Relaxed structures from a DFT study of SiMe3Cl adsorbed on fluorinated monoclinic HfO2(001), with 7.6 bridging F per nm²

They can include metastable forms and reference structures, such as a clean host or a free molecule. Learned potentials proposed many of the starting structures, and made any amorphous part.

A slab (C3ClF16H9Hf32O56Si), relaxed in r2SCAN+rVV10 with the first 28 atoms held:
118
Lattice="10.179 0 0 0 10.3684 0 0 0 31" pbc="T T F"
F 4.031 1.17 5
F 9.121 1.17 5
F 4.032 6.354 5
F 9.121 6.354 5
O 4.256 3.743 5.235
O 9.346 3.743 5.235
O 4.256 8.927 5.235
O 9.346 8.927 5.235
F 1.398 0.967 5.609
F 6.487 0.967 5.609
F 1.398 6.151 5.609
F 6.488 6.151 5.609
Hf 3.034 4.912 6.149
Hf 8.123 4.912 6.149
Hf 3.034 10.096 6.149
Hf 8.123 10.096 6.149
Hf 0.001 2.387 6.374
Hf 5.09 2.387 6.374
Hf 0.001 7.572 6.374
Hf 5.09 7.572 6.374
O 1.676 3.53 6.748
O 6.765 3.53 6.748
O 1.676 8.714 6.748
O 6.765 8.714 6.748
O 3.606 1.24 7.465
O 8.695 1.24 7.466
O 3.606 6.424 7.466
O 8.695 6.424 7.465
O 4.035 3.889 7.775
O 9.129 3.889 7.77
O 4.037 9.073 7.769
O 9.127 9.074 7.769
O 0.852 1.599 8.262
O 5.943 1.597 8.263
O 0.854 6.781 8.263
O 5.94 6.783 8.266
Hf 2.456 2.777 8.669
Hf 7.55 2.774 8.664
Hf 2.461 7.958 8.666
Hf 7.55 7.957 8.663
Hf 4.706 0.226 9.112
Hf 9.795 0.228 9.112
Hf 4.707 5.411 9.115
Hf 9.805 5.408 9.116
O 6.364 4.224 9.442
O 1.27 9.403 9.448
O 1.276 4.218 9.462
O 6.355 9.397 9.452
O 3.139 1.327 10.056
O 8.229 1.326 10.055
O 3.139 6.508 10.059
O 8.232 6.509 10.055
O 8.712 3.845 10.343
O 3.616 9.027 10.344
O 8.7 9.033 10.341
O 3.619 3.85 10.361
O 0.4 0.958 10.947
O 5.479 0.947 10.951
O 0.398 6.134 10.957
O 5.483 6.13 10.961
Hf 7.141 4.939 11.283
Hf 2.065 4.956 11.311
Hf 2.053 10.132 11.282
Hf 7.135 10.126 11.287
Hf 4.295 2.402 11.739
Hf 9.393 2.404 11.732
Hf 4.293 7.581 11.743
Hf 9.372 7.58 11.727
O 5.937 3.528 12.096
O 0.837 3.562 12.134
O 5.909 8.749 12.137
O 0.808 8.757 12.113
O 2.709 1.293 12.645
O 7.814 1.278 12.636
O 2.717 6.486 12.65
O 7.782 6.462 12.639
O 8.259 3.929 12.923
O 3.153 9.13 12.916
O 8.246 9.112 12.928
O 3.174 3.958 12.968
O 5.081 1.629 13.648
O 10.13 6.854 13.634
O 10.167 1.656 13.662
O 5.045 6.864 13.686
Hf 1.678 2.775 14.017
Hf 6.768 2.757 13.996
Hf 1.642 7.965 13.995
Hf 6.755 7.957 14.026
Hf 3.72 0.255 14.256
Hf 8.811 0.264 14.254
Hf 8.807 5.45 14.252
Hf 3.706 5.484 14.355
F 5.376 4.163 14.668
F 0.283 4.219 14.771
F 0.282 9.412 14.777
F 5.373 9.407 14.785
O 2.505 1.424 15.191
O 7.6 1.433 15.187
O 2.325 6.571 15.162
O 7.607 6.625 15.186
F 2.728 3.97 15.44
F 7.809 3.998 15.394
F 2.748 9.148 15.384
F 7.821 9.185 15.399
H 4.363 2.621 16.637
Cl 4.818 6.066 16.863
H 6.049 2.93 17.151
C 5.008 2.883 17.477
H 2.063 4.388 17.748
H 4.928 2.087 18.224
Si 4.466 4.478 18.248
C 2.66 4.539 18.648
H 2.388 5.501 19.085
H 2.408 3.752 19.364
H 6.59 4.987 19.394
C 5.54 4.949 19.688
H 5.261 5.923 20.091
H 5.437 4.209 20.487

A slab (C3ClF16H9Hf32O56Si), relaxed in r2SCAN+rVV10 with the first 28 atoms held:
118
Lattice="10.179 0 0 0 10.3684 0 0 0 31" pbc="T T F"
F 4.031 1.17 5
F 9.121 1.17 5
F 4.032 6.354 5
F 9.121 6.354 5
O 4.256 3.743 5.235
O 9.346 3.743 5.235
O 4.256 8.927 5.235
O 9.346 8.927 5.235
F 1.398 0.967 5.609
F 6.487 0.967 5.609
F 1.398 6.151 5.609
F 6.488 6.151 5.609
Hf 3.034 4.912 6.149
Hf 8.123 4.912 6.149
Hf 3.034 10.096 6.149
Hf 8.123 10.096 6.149
Hf 0.001 2.387 6.374
Hf 5.09 2.387 6.374
Hf 0.001 7.572 6.374
Hf 5.09 7.572 6.374
O 1.676 3.53 6.748
O 6.765 3.53 6.748
O 1.676 8.714 6.748
O 6.765 8.714 6.748
O 3.606 1.24 7.465
O 8.695 1.24 7.466
O 3.606 6.424 7.466
O 8.695 6.424 7.465
O 4.04 3.889 7.77
O 9.124 3.889 7.775
O 4.037 9.074 7.769
O 9.127 9.073 7.769
O 0.854 1.596 8.262
O 5.941 1.599 8.263
O 0.851 6.783 8.265
O 5.944 6.781 8.264
Hf 2.461 2.774 8.664
Hf 7.546 2.777 8.669
Hf 2.46 7.957 8.663
Hf 7.551 7.958 8.666
Hf 4.705 0.228 9.112
Hf 9.796 0.226 9.111
Hf 4.716 5.408 9.116
Hf 9.796 5.411 9.115
O 1.273 4.223 9.442
O 6.359 9.403 9.447
O 6.365 4.218 9.463
O 1.265 9.397 9.453
O 3.139 1.325 10.054
O 8.229 1.327 10.055
O 3.143 6.51 10.055
O 8.228 6.508 10.061
O 3.623 3.845 10.343
O 3.611 9.033 10.342
O 8.705 9.027 10.343
O 8.709 3.851 10.36
O 5.49 0.958 10.947
O 0.39 0.948 10.951
O 0.395 6.132 10.958
O 5.487 6.134 10.959
Hf 2.052 4.939 11.282
Hf 7.154 4.955 11.313
Hf 2.045 10.126 11.287
Hf 7.143 10.133 11.28
Hf 4.305 2.404 11.733
Hf 9.386 2.405 11.738
Hf 4.281 7.581 11.727
Hf 9.382 7.578 11.743
O 0.848 3.532 12.098
O 5.928 3.561 12.135
O 0.816 8.75 12.138
O 5.897 8.757 12.112
O 2.726 1.277 12.634
O 7.8 1.296 12.641
O 2.693 6.462 12.639
O 7.802 6.487 12.658
O 3.171 3.93 12.92
O 3.153 9.111 12.929
O 8.242 9.131 12.913
O 8.266 3.962 12.967
O 10.171 1.633 13.647
O 5.041 6.854 13.638
O 5.074 1.66 13.665
O 10.136 6.854 13.677
Hf 1.68 2.759 13.999
Hf 6.769 2.777 14.02
Hf 1.659 7.956 14.027
Hf 6.732 7.963 13.986
Hf 8.81 0.262 14.25
Hf 3.721 0.263 14.254
Hf 3.714 5.448 14.251
Hf 8.799 5.48 14.365
F 0.292 4.163 14.68
F 5.377 4.23 14.77
F 0.278 9.404 14.785
F 5.371 9.407 14.777
O 2.502 1.424 15.184
O 7.587 1.416 15.186
O 2.507 6.618 15.185
O 7.428 6.585 15.18
F 2.73 3.992 15.388
F 7.821 3.964 15.434
F 2.733 9.179 15.399
F 7.833 9.151 15.377
Cl 9.963 5.999 16.86
H 6.563 5.413 17.226
H 7.571 8.36 17.508
H 7.398 4.113 18.078
C 7.088 5.157 18.145
Si 8.528 6.283 18.424
C 8.081 8.077 18.428
H 8.968 8.706 18.531
H 6.397 5.257 18.988
H 7.418 8.287 19.272
H 9.825 4.762 19.879
C 9.506 5.804 19.93
H 0.215 6.427 20.041
H 8.892 5.927 20.827

A slab (C3ClF16H9Hf32O56Si), relaxed in r2SCAN+rVV10 with the first 28 atoms held:
118
Lattice="10.179 0 0 0 10.3684 0 0 0 31" pbc="T T F"
F 4.031 1.17 5
F 9.121 1.17 5
F 4.032 6.354 5
F 9.121 6.354 5
O 4.256 3.743 5.235
O 9.346 3.743 5.235
O 4.256 8.927 5.235
O 9.346 8.927 5.235
F 1.398 0.967 5.609
F 6.487 0.967 5.609
F 1.398 6.151 5.609
F 6.488 6.151 5.609
Hf 3.034 4.912 6.149
Hf 8.123 4.912 6.149
Hf 3.034 10.096 6.149
Hf 8.123 10.096 6.149
Hf 0.001 2.387 6.374
Hf 5.09 2.387 6.374
Hf 0.001 7.572 6.374
Hf 5.09 7.572 6.374
O 1.676 3.53 6.748
O 6.765 3.53 6.748
O 1.676 8.714 6.748
O 6.765 8.714 6.748
O 3.606 1.24 7.465
O 8.695 1.24 7.466
O 3.606 6.424 7.466
O 8.695 6.424 7.465
O 4.037 3.888 7.769
O 9.127 3.889 7.769
O 4.035 9.074 7.775
O 9.129 9.073 7.77
O 0.855 1.597 8.263
O 5.94 1.599 8.266
O 0.852 6.783 8.263
O 5.943 6.781 8.263
Hf 2.461 2.774 8.666
Hf 7.55 2.773 8.663
Hf 2.456 7.961 8.669
Hf 7.55 7.958 8.664
Hf 4.707 0.227 9.115
Hf 9.805 0.224 9.116
Hf 4.706 5.41 9.112
Hf 9.795 5.412 9.112
O 1.269 4.219 9.448
O 6.364 9.408 9.442
O 6.355 4.213 9.452
O 1.276 9.402 9.463
O 3.139 1.324 10.059
O 8.232 1.325 10.056
O 3.139 6.511 10.057
O 8.229 6.51 10.055
O 3.615 3.843 10.344
O 8.7 3.849 10.342
O 8.712 9.03 10.344
O 3.619 9.034 10.361
O 0.4 6.143 10.947
O 5.483 0.946 10.961
O 0.399 0.951 10.957
O 5.479 6.131 10.952
Hf 2.053 4.947 11.283
Hf 7.135 4.941 11.287
Hf 2.065 10.14 11.311
Hf 7.141 10.123 11.283
Hf 4.292 2.397 11.743
Hf 9.373 2.396 11.728
Hf 4.295 7.586 11.739
Hf 9.393 7.588 11.732
O 0.808 3.574 12.115
O 5.909 3.565 12.137
O 0.836 8.747 12.135
O 5.938 8.712 12.095
O 7.783 1.278 12.64
O 2.709 6.478 12.645
O 7.815 6.462 12.635
O 2.717 1.302 12.651
O 3.152 3.946 12.917
O 8.245 3.928 12.929
O 8.259 9.114 12.924
O 3.173 9.142 12.969
O 10.13 1.669 13.635
O 5.081 6.812 13.649
O 5.046 1.679 13.686
O 10.167 6.84 13.662
Hf 1.642 2.781 13.997
Hf 6.754 2.774 14.026
Hf 6.767 7.941 13.995
Hf 1.677 7.96 14.018
Hf 8.806 0.266 14.253
Hf 3.72 5.44 14.256
Hf 8.811 5.448 14.254
Hf 3.707 0.3 14.356
F 5.375 9.346 14.668
F 0.28 4.227 14.779
F 5.372 4.223 14.785
F 0.28 9.402 14.774
O 2.329 1.39 15.164
O 7.608 1.443 15.187
O 2.506 6.611 15.192
O 7.6 6.617 15.187
F 2.747 3.966 15.386
F 7.82 4.002 15.399
F 2.725 9.157 15.441
F 7.806 9.183 15.393
H 4.367 7.804 16.63
Cl 4.828 0.873 16.865
H 6.053 8.096 17.152
C 5.011 8.057 17.474
H 2.075 9.59 17.755
H 4.921 7.258 18.217
Si 4.48 9.653 18.25
C 2.675 9.722 18.656
H 2.412 0.31 19.109
H 2.419 8.926 19.361
H 6.612 10.145 19.389
C 5.562 10.117 19.686
H 5.293 0.727 20.088
H 5.455 9.38 20.486

A slab (C3ClF16H9Hf32O56Si), relaxed in r2SCAN+rVV10 with the first 28 atoms held:
118
Lattice="10.179 0 0 0 10.3684 0 0 0 31" pbc="T T F"
F 4.031 1.17 5
F 9.121 1.17 5
F 4.032 6.354 5
F 9.121 6.354 5
O 4.256 3.743 5.235
O 9.346 3.743 5.235
O 4.256 8.927 5.235
O 9.346 8.927 5.235
F 1.398 0.967 5.609
F 6.487 0.967 5.609
F 1.398 6.151 5.609
F 6.488 6.151 5.609
Hf 3.034 4.912 6.149
Hf 8.123 4.912 6.149
Hf 3.034 10.096 6.149
Hf 8.123 10.096 6.149
Hf 0.001 2.387 6.374
Hf 5.09 2.387 6.374
Hf 0.001 7.572 6.374
Hf 5.09 7.572 6.374
O 1.676 3.53 6.748
O 6.765 3.53 6.748
O 1.676 8.714 6.748
O 6.765 8.714 6.748
O 3.606 1.24 7.465
O 8.695 1.24 7.466
O 3.606 6.424 7.466
O 8.695 6.424 7.465
O 4.037 3.888 7.769
O 9.127 3.889 7.769
O 4.035 9.073 7.775
O 9.129 9.073 7.77
O 0.854 1.597 8.263
O 5.941 1.598 8.264
O 0.852 6.784 8.263
O 5.944 6.781 8.262
Hf 2.461 2.775 8.666
Hf 7.549 2.774 8.663
Hf 2.456 7.962 8.67
Hf 7.55 7.958 8.664
Hf 4.707 0.227 9.115
Hf 9.805 0.224 9.116
Hf 4.706 5.412 9.112
Hf 9.795 5.412 9.112
O 1.269 4.22 9.448
O 6.362 9.405 9.445
O 6.354 4.213 9.452
O 1.275 9.402 9.463
O 3.14 1.325 10.057
O 8.232 1.326 10.055
O 3.139 6.512 10.057
O 8.229 6.511 10.054
O 3.615 3.845 10.343
O 8.7 3.85 10.341
O 8.712 9.03 10.344
O 3.619 9.035 10.362
O 0.4 6.144 10.948
O 5.482 6.137 10.948
O 5.485 0.95 10.956
O 0.398 0.951 10.957
Hf 2.053 4.949 11.283
Hf 7.135 4.944 11.287
Hf 2.065 10.141 11.312
Hf 7.14 10.124 11.284
Hf 4.293 2.397 11.74
Hf 9.372 2.397 11.727
Hf 4.296 7.587 11.741
Hf 9.394 7.59 11.733
O 0.808 3.574 12.112
O 5.907 3.568 12.137
O 0.836 8.75 12.137
O 5.931 8.723 12.105
O 2.718 1.303 12.648
O 7.783 1.28 12.638
O 2.707 6.48 12.646
O 7.815 6.464 12.634
O 3.152 3.947 12.916
O 8.245 3.93 12.927
O 8.258 9.116 12.922
O 3.174 9.143 12.971
O 10.129 1.672 13.636
O 5.083 6.808 13.644
O 5.051 1.671 13.677
O 10.165 6.844 13.666
Hf 1.642 2.784 13.991
Hf 6.753 2.777 14.024
Hf 6.765 7.945 14.001
Hf 1.677 7.963 14.02
Hf 8.803 0.268 14.252
Hf 3.719 5.443 14.256
Hf 8.809 5.45 14.254
Hf 3.713 0.299 14.355
F 5.361 9.322 14.7
F 0.28 4.228 14.776
F 5.369 4.22 14.783
F 0.279 9.408 14.777
O 2.332 1.392 15.158
O 7.6 1.441 15.185
O 2.509 6.616 15.195
O 7.594 6.614 15.186
F 2.742 3.967 15.386
F 7.821 4.001 15.398
F 2.716 9.165 15.443
F 7.809 9.184 15.388
Cl 4.852 0.912 16.838
H 1.534 10.344 17.266
H 3.67 8.113 17.357
H 1.812 1.508 18.095
C 1.939 0.427 18.171
H 5.149 8.344 18.311
C 4.075 8.536 18.277
Si 3.721 10.351 18.395
H 1.368 0.069 19.032
H 3.612 8.015 19.121
C 4.45 0.745 19.925
H 4.298 1.826 19.936
H 5.521 0.55 19.993
H 3.972 0.328 20.815

A slab (C3ClF16H9Hf32O56Si), relaxed in r2SCAN+rVV10 with the first 28 atoms held:
118
Lattice="10.179 0 0 0 10.3684 0 0 0 31" pbc="T T F"
F 4.031 1.17 5
F 9.121 1.17 5
F 4.032 6.354 5
F 9.121 6.354 5
O 4.256 3.743 5.235
O 9.346 3.743 5.235
O 4.256 8.927 5.235
O 9.346 8.927 5.235
F 1.398 0.967 5.609
F 6.487 0.967 5.609
F 1.398 6.151 5.609
F 6.488 6.151 5.609
Hf 3.034 4.912 6.149
Hf 8.123 4.912 6.149
Hf 3.034 10.096 6.149
Hf 8.123 10.096 6.149
Hf 0.001 2.387 6.374
Hf 5.09 2.387 6.374
Hf 0.001 7.572 6.374
Hf 5.09 7.572 6.374
O 1.676 3.53 6.748
O 6.765 3.53 6.748
O 1.676 8.714 6.748
O 6.765 8.714 6.748
O 3.606 1.24 7.465
O 8.695 1.24 7.466
O 3.606 6.424 7.466
O 8.695 6.424 7.465
O 4.037 3.888 7.77
O 9.127 3.889 7.77
O 4.036 9.074 7.773
O 9.128 9.073 7.77
O 0.854 1.597 8.263
O 5.941 1.599 8.265
O 0.853 6.782 8.262
O 5.943 6.781 8.263
Hf 2.46 2.774 8.666
Hf 7.55 2.773 8.664
Hf 2.458 7.96 8.668
Hf 7.55 7.958 8.665
Hf 4.707 0.227 9.115
Hf 9.801 0.225 9.115
Hf 4.707 5.41 9.112
Hf 9.796 5.411 9.112
O 6.363 9.407 9.445
O 1.27 4.217 9.451
O 6.356 4.213 9.452
O 1.272 9.401 9.458
O 3.139 1.325 10.058
O 8.231 1.325 10.056
O 3.139 6.51 10.056
O 8.229 6.509 10.054
O 3.616 3.844 10.346
O 8.703 3.847 10.343
O 8.71 9.03 10.345
O 3.618 9.032 10.354
O 0.399 6.141 10.949
O 5.483 0.948 10.96
O 0.398 0.952 10.957
O 5.482 6.132 10.951
Hf 2.053 4.947 11.287
Hf 7.138 4.943 11.286
Hf 2.06 10.135 11.301
Hf 7.141 10.125 11.285
Hf 4.292 2.399 11.741
Hf 9.377 2.398 11.732
Hf 4.294 7.584 11.737
Hf 9.391 7.587 11.734
O 0.814 3.57 12.121
O 5.91 3.563 12.134
O 0.831 8.748 12.131
O 5.93 8.722 12.103
O 2.715 1.293 12.648
O 7.79 1.281 12.641
O 2.71 6.475 12.643
O 7.81 6.464 12.636
O 3.156 3.942 12.924
O 8.247 3.932 12.927
O 8.255 9.117 12.927
O 3.169 9.135 12.951
O 5.077 6.821 13.649
O 5.053 1.671 13.681
O 10.136 1.669 13.651
O 10.162 6.842 13.659
Hf 1.649 2.786 14.009
Hf 6.752 2.781 14.022
Hf 6.761 7.943 14
Hf 1.671 7.963 14.021
Hf 3.705 0.288 14.315
Hf 8.802 0.268 14.257
Hf 3.716 5.449 14.265
Hf 8.812 5.449 14.258
F 5.365 9.362 14.688
F 0.282 4.228 14.776
F 5.372 4.223 14.777
F 0.271 9.405 14.767
O 2.392 1.413 15.172
O 7.579 1.432 15.187
O 2.493 6.614 15.186
O 7.599 6.618 15.183
F 2.74 3.98 15.391
F 7.822 3.996 15.395
F 2.719 9.17 15.419
F 7.796 9.187 15.396
H 5.557 0.665 16.27
H 3.829 0.443 16.861
H 6.074 7.722 16.937
H 4.296 7.887 17.029
C 4.873 0.645 17.125
H 4.887 1.635 17.584
C 5.232 7.972 17.588
H 7.859 9.927 17.989
Si 5.448 9.677 18.305
H 5.218 7.23 18.389
C 7.192 9.985 18.853
H 7.298 0.604 19.305
H 7.513 9.24 19.583
Cl 4.197 9.816 19.956

A slab (C3ClF16H9Hf32O56Si), relaxed in r2SCAN+rVV10 with the first 28 atoms held:
118
Lattice="10.179 0 0 0 10.3684 0 0 0 31" pbc="T T F"
F 4.031 1.17 5
F 9.121 1.17 5
F 4.032 6.354 5
F 9.121 6.354 5
O 4.256 3.743 5.235
O 9.346 3.743 5.235
O 4.256 8.927 5.235
O 9.346 8.927 5.235
F 1.398 0.967 5.609
F 6.487 0.967 5.609
F 1.398 6.151 5.609
F 6.488 6.151 5.609
Hf 3.034 4.912 6.149
Hf 8.123 4.912 6.149
Hf 3.034 10.096 6.149
Hf 8.123 10.096 6.149
Hf 0.001 2.387 6.374
Hf 5.09 2.387 6.374
Hf 0.001 7.572 6.374
Hf 5.09 7.572 6.374
O 1.676 3.53 6.748
O 6.765 3.53 6.748
O 1.676 8.714 6.748
O 6.765 8.714 6.748
O 3.606 1.24 7.465
O 8.695 1.24 7.466
O 3.606 6.424 7.466
O 8.695 6.424 7.465
O 4.038 3.888 7.765
O 9.127 3.887 7.763
O 4.044 9.073 7.77
O 9.123 9.074 7.776
O 0.847 1.601 8.267
O 5.949 1.592 8.264
O 0.853 6.785 8.261
O 5.941 6.783 8.261
Hf 2.46 2.772 8.656
Hf 7.553 2.775 8.665
Hf 2.462 7.96 8.663
Hf 7.542 7.965 8.671
Hf 4.727 0.219 9.121
Hf 9.796 0.224 9.12
Hf 4.699 5.412 9.107
Hf 9.796 5.41 9.106
O 1.268 4.218 9.438
O 6.347 4.209 9.447
O 1.277 9.414 9.432
O 6.373 9.403 9.48
O 3.15 1.323 10.048
O 8.218 1.324 10.096
O 3.136 6.509 10.052
O 8.223 6.511 10.05
O 3.605 3.847 10.333
O 8.699 3.841 10.32
O 3.627 9.028 10.342
O 8.712 9.039 10.364
O 0.381 6.126 10.945
O 5.489 6.142 10.937
O 0.392 0.936 10.956
O 5.493 0.95 10.972
Hf 2.034 4.939 11.278
Hf 7.15 4.962 11.256
Hf 2.057 10.119 11.282
Hf 7.166 10.138 11.347
Hf 4.254 2.385 11.711
Hf 9.365 2.378 11.743
Hf 4.308 7.585 11.731
Hf 9.392 7.601 11.741
O 0.797 3.556 12.109
O 5.876 3.591 12.129
O 0.879 8.687 12.079
O 5.948 8.725 12.126
O 2.694 1.273 12.616
O 2.732 6.456 12.626
O 7.808 6.481 12.629
O 7.753 1.315 12.766
O 3.132 3.92 12.913
O 8.228 3.954 12.867
O 3.188 9.117 12.925
O 8.3 9.153 12.978
O 5.017 1.679 13.625
O 10.099 1.665 13.617
O -0.001 6.799 13.639
O 5.08 6.825 13.651
Hf 6.7 2.788 13.903
Hf 1.627 2.762 14.011
Hf 1.703 7.912 13.986
Hf 6.789 7.942 14
Hf 3.727 5.424 14.241
Hf 8.817 5.431 14.229
Hf 3.706 0.26 14.277
Hf 8.882 0.297 14.51
F 0.297 9.308 14.617
F 5.397 9.384 14.731
F 0.288 4.223 14.77
F 5.391 4.219 14.776
O 2.401 1.379 15.12
O 7.577 6.549 15.171
O 2.504 6.567 15.175
O 7.232 1.327 15.349
F 7.873 3.854 15.291
F 2.771 3.941 15.381
F 2.744 9.135 15.385
F 7.83 9.105 15.423
H 4.405 2.144 16.222
H 4.402 0.382 16.634
Cl 9.906 0.958 16.605
C 4.825 1.371 16.867
Si 6.69 1.301 16.982
H 6.76 3.722 17.518
H 6.504 9.257 17.516
H 4.41 1.581 17.858
C 7.243 2.82 17.897
H 8.32 2.965 17.853
C 7.034 10.112 17.935
H 8.086 9.857 18.03
H 6.955 2.7 18.945
H 6.633 10.29 18.939
